Relaxed structures: I-42d AgInTe2(001) on I-42d CuInS2(110)

3 cells of AgInTe2(001) on 3 of CuInS2(110), with [010] along [1-11]; the film is strained by +4.3% and −2.0% in the plane and −1.6% along its normal. The learned potential PET-MAD placed the film on the substrate, for up to three pairs of terminations. DFT then relaxed up to 6 Å on each side of the interface, with the rest of the substrate held and the rest of the film rigid, and the same atoms of each slab alone.

The interface (21 Ag, 36 Cu, 57 In, 72 S and 42 Te atoms), relaxed in r2SCAN+rVV10:
228
Lattice="6.7768 0 0 -0.1764 19.1043 0 0 0 60.48" pbc="T T F"
S 1.046 3.769 7.455
S 5.505 10.137 7.455
S 3.187 16.505 7.455
S 5.702 0.843 7.579
S 3.384 7.211 7.579
S 1.066 13.579 7.579
In 1.35 5.997 8.187
In 5.809 12.365 8.187
In 3.491 18.733 8.187
Cu 5.923 2.984 8.255
Cu 3.605 9.352 8.255
Cu 1.288 15.72 8.255
Cu 2.058 3.312 9.437
Cu 6.517 9.68 9.437
Cu 4.199 16.048 9.437
S 4.342 3.916 9.524
S 2.024 10.284 9.524
S 6.483 16.652 9.524
In 0.067 0.03 9.604
In 4.526 6.399 9.604
In 2.209 12.767 9.604
S 2.329 0.976 9.744
S 0.012 7.344 9.744
S 4.471 13.712 9.744
S 1.138 4.064 11.43
S 5.597 10.432 11.43
S 3.279 16.8 11.43
Cu 3.407 -0.001 11.539
In 5.593 3.179 11.539
Cu 1.089 6.367 11.539
In 3.276 9.547 11.539
Cu 5.548 12.735 11.539
In 0.958 15.915 11.539
S 5.591 0.704 11.664
S 3.273 7.072 11.664
S 0.955 13.44 11.664
S 2.187 0.704 13.376
S 6.646 7.072 13.376
S 4.328 13.44 13.376
Cu 0 0 13.489
In 2.229 3.184 13.489
Cu 4.459 6.368 13.489
In -0.088 9.552 13.489
Cu 2.141 12.736 13.489
In 4.371 15.92 13.489
S 4.546 4.072 13.601
S 2.228 10.441 13.601
S -0.09 16.809 13.601
S 5.705 0.888 15.319
S 3.387 7.256 15.319
S 1.069 13.625 15.319
In 3.388 0 15.432
Cu 5.618 3.184 15.432
In 1.071 6.368 15.432
Cu 3.3 9.552 15.432
In 5.53 12.736 15.432
Cu 0.983 15.92 15.432
S 1.028 3.888 15.545
S 5.487 10.256 15.545
S 3.169 16.624 15.545
S 4.416 3.888 17.263
S 2.099 10.256 17.263
S 6.558 16.624 17.263
In 0 0 17.376
Cu 2.229 3.184 17.376
In 4.459 6.368 17.376
Cu -0.088 9.552 17.376
In 2.141 12.736 17.376
Cu 4.371 15.92 17.376
S 2.316 0.888 17.488
S -0.001 7.256 17.488
S 4.458 13.625 17.488
S 1.157 4.072 19.206
S 5.617 10.441 19.206
S 3.299 16.809 19.206
Cu 3.388 0 19.319
In 5.618 3.184 19.319
Cu 1.071 6.368 19.319
In 3.3 9.552 19.319
Cu 5.53 12.736 19.319
In 0.983 15.92 19.319
S 5.575 0.704 19.432
S 3.257 7.072 19.432
S 0.94 13.44 19.432
S 2.187 0.704 21.15
S 6.646 7.072 21.15
S 4.328 13.44 21.15
Cu 0 0 21.263
In 2.229 3.184 21.263
Cu 4.459 6.368 21.263
In -0.088 9.552 21.263
Cu 2.141 12.736 21.263
In 4.371 15.92 21.263
S 4.546 4.072 21.375
S 2.228 10.441 21.375
S -0.09 16.809 21.375
S 5.705 0.888 23.093
S 3.387 7.256 23.093
S 1.069 13.625 23.093
In 3.388 0 23.206
Cu 5.618 3.184 23.206
In 1.071 6.368 23.206
Cu 3.3 9.552 23.206
In 5.53 12.736 23.206
Cu 0.983 15.92 23.206
S 1.028 3.888 23.319
S 5.487 10.256 23.319
S 3.169 16.624 23.319
S 2.067 10.238 25.014
S 6.622 16.63 25.033
S 4.421 3.875 25.051
In 2.133 12.709 25.143
Cu 4.437 15.915 25.104
In 0.007 0.004 25.164
Cu 2.214 3.206 25.191
In 4.43 6.353 25.16
Cu 6.655 9.546 25.173
S 2.325 0.91 25.259
S -0.035 7.256 25.263
S 4.446 13.634 25.252
S 5.519 10.508 26.908
S 3.439 16.881 26.906
S 1.136 4.089 27.003
In 1.168 15.911 27.044
S 3.117 7.091 27.131
In 3.219 9.588 27.138
S 0.862 13.439 27.142
Cu 3.318 0.057 27.186
S 5.562 0.694 27.218
In 5.596 3.203 27.166
Cu 0.929 6.387 27.204
Cu 5.361 12.803 27.235
Cu 2.454 12.634 28.512
Cu 0.167 18.86 28.518
Cu 4.355 6.25 28.831
S 6.432 7.114 28.934
In 6.568 9.58 28.983
In 4.601 15.99 28.966
S 2.255 0.703 29.05
In 2.157 3.14 29.118
S 2.107 10.498 29.137
S 4.349 13.569 29.097
S 0.223 16.703 29.134
S 4.543 4.013 29.201
Te 2.859 7.029 30.886
Te 4.079 17.88 30.973
Te 5.176 10.844 31.061
Ag 0.123 7.102 31.421
In 1.757 4.467 31.569
Ag 0.633 10.856 32.432
Ag 6.504 17.994 32.456
In 4.141 8.745 32.609
In 4.194 16.032 33.023
Te 5.652 13.756 33.699
Te 5.572 1.092 33.754
Te 2.614 3.659 34.049
Te 5.886 7.016 33.959
Te 1.825 17.039 34.065
Te 2.515 10.416 34.209
Ag 4 18.472 35.402
In 0.555 2.33 35.458
Ag 3.928 5.578 35.523
In 0.615 8.809 35.533
Ag 4.236 12.308 35.562
In 0.477 15.132 35.574
Te 2.355 0.842 37.075
Te 5.692 4.029 37.082
Te 2.296 7.21 37.075
Te 5.633 10.397 37.082
Te 2.237 13.578 37.075
Te 5.574 16.765 37.082
Ag 4.013 2.439 38.645
Ag 3.954 8.807 38.645
Ag 3.895 15.175 38.645
In 0.604 5.624 38.656
In 0.545 11.992 38.656
In 0.486 18.36 38.656
Te 5.73 0.869 40.2
Te 2.311 4.013 40.204
Te 5.671 7.237 40.2
Te 2.252 10.381 40.204
Te 5.612 13.605 40.2
Te 2.193 16.749 40.204
Ag 0.637 2.431 41.776
In 3.994 5.622 41.771
Ag 0.579 8.799 41.776
In 3.936 11.99 41.771
Ag 0.52 15.167 41.776
In 3.877 18.358 41.771
Te 2.333 0.845 43.328
Te 5.714 4.026 43.321
Te 2.274 7.213 43.328
Te 5.655 10.394 43.321
Te 2.215 13.581 43.328
Te 5.596 16.762 43.321
In 4.022 2.44 44.902
Ag 0.595 5.623 44.892
In 3.963 8.808 44.902
Ag 0.536 11.991 44.892
In 3.904 15.176 44.902
Ag 0.477 18.359 44.892
Te 5.729 0.829 46.45
Te 2.312 4.053 46.446
Te 5.67 7.197 46.45
Te 2.253 10.421 46.446
Te 5.611 13.565 46.45
Te 2.194 16.789 46.446
In 0.584 2.455 47.999
Ag 4.205 5.424 48.022
In 0.525 8.823 47.999
Ag 4.147 11.792 48.022
In 0.466 15.191 47.999
Ag 4.088 18.16 48.022
Te 2.436 0.837 49.377
Te 2.377 7.205 49.377
Te 2.318 13.573 49.377
Te 5.714 3.883 49.789
Te 5.655 10.251 49.789
Te 5.596 16.619 49.789
In 1.145 5.195 50.893
In 1.086 11.563 50.893
In 1.027 17.931 50.893
Ag 3.031 2.76 51.163
Ag 2.972 9.128 51.163
Ag 2.913 15.496 51.163
Te 2.599 4.586 53.033
Te 2.54 10.954 53.033
Te 2.481 17.322 53.033

The strained slab of I-42d AgInTe2(001) alone (21 Ag, 21 In and 42 Te atoms), relaxed in r2SCAN+rVV10:
84
Lattice="6.7768 0 0 -0.1764 19.1043 0 0 0 35.84" pbc="T T F"
Te 5.219 10.613 6.742
Te 5.505 16.665 6.659
Te 2.337 7.063 7.073
Ag 0.521 9.012 7.096
In 3.999 8.875 8.466
Ag 0.112 11.405 8.756
In 4.289 15.754 8.797
Ag 6.467 18.001 8.82
In 1.127 5.827 9.242
Te 5.503 1.121 9.89
Te 2.471 3.593 9.969
Te 2.31 10.476 10.127
Te 5.661 13.594 10.066
Te 2.101 16.951 10.066
Te 5.599 7.152 10.253
In 0.499 2.261 11.62
In 0.563 15.218 11.647
Ag 4.018 18.46 11.551
Ag 3.746 5.357 11.672
In 0.626 8.883 11.707
Ag 4.021 12.11 11.687
Te 2.342 0.835 13.196
Te 5.679 4.023 13.203
Te 2.284 7.203 13.196
Te 5.621 10.391 13.203
Te 2.225 13.571 13.196
Te 5.562 16.759 13.203
Ag 4 2.433 14.766
In 0.592 5.617 14.776
Ag 3.941 8.801 14.766
In 0.533 11.986 14.776
Ag 3.882 15.169 14.766
In 0.474 18.354 14.776
Te 5.717 0.862 16.321
Te 2.298 4.006 16.324
Te 5.659 7.23 16.321
Te 2.24 10.374 16.324
Te 5.6 13.598 16.321
Te 2.181 16.742 16.324
Ag 0.625 2.425 17.897
In 3.982 5.616 17.892
Ag 0.566 8.793 17.897
In 3.923 11.984 17.892
Ag 0.507 15.161 17.897
In 3.864 18.352 17.892
Te 2.32 0.839 19.449
Te 5.701 4.019 19.442
Te 2.262 7.207 19.449
Te 5.643 10.387 19.442
Te 2.203 13.575 19.449
Te 5.584 16.755 19.442
In 4.009 2.433 21.023
Ag 0.582 5.617 21.012
In 3.951 8.802 21.023
Ag 0.524 11.985 21.012
In 3.892 15.17 21.023
Ag 0.465 18.353 21.012
Te 5.716 0.822 22.57
Te 2.3 4.046 22.567
Te 5.657 7.19 22.57
Te 2.241 10.414 22.567
Te 5.599 13.558 22.57
Te 2.182 16.782 22.567
In 0.571 2.448 24.12
Ag 4.193 5.417 24.143
In 0.512 8.816 24.12
Ag 4.134 11.785 24.143
In 0.453 15.184 24.12
Ag 4.075 18.154 24.143
Te 2.423 0.831 25.498
Te 2.364 7.199 25.498
Te 2.306 13.567 25.498
Te 5.701 3.877 25.91
Te 5.642 10.245 25.91
Te 5.584 16.613 25.91
In 1.132 5.188 27.014
In 1.073 11.556 27.014
In 1.014 17.925 27.014
Ag 3.018 2.753 27.284
Ag 2.96 9.121 27.284
Ag 2.901 15.489 27.284
Te 2.587 4.58 29.154
Te 2.528 10.948 29.154
Te 2.469 17.316 29.154
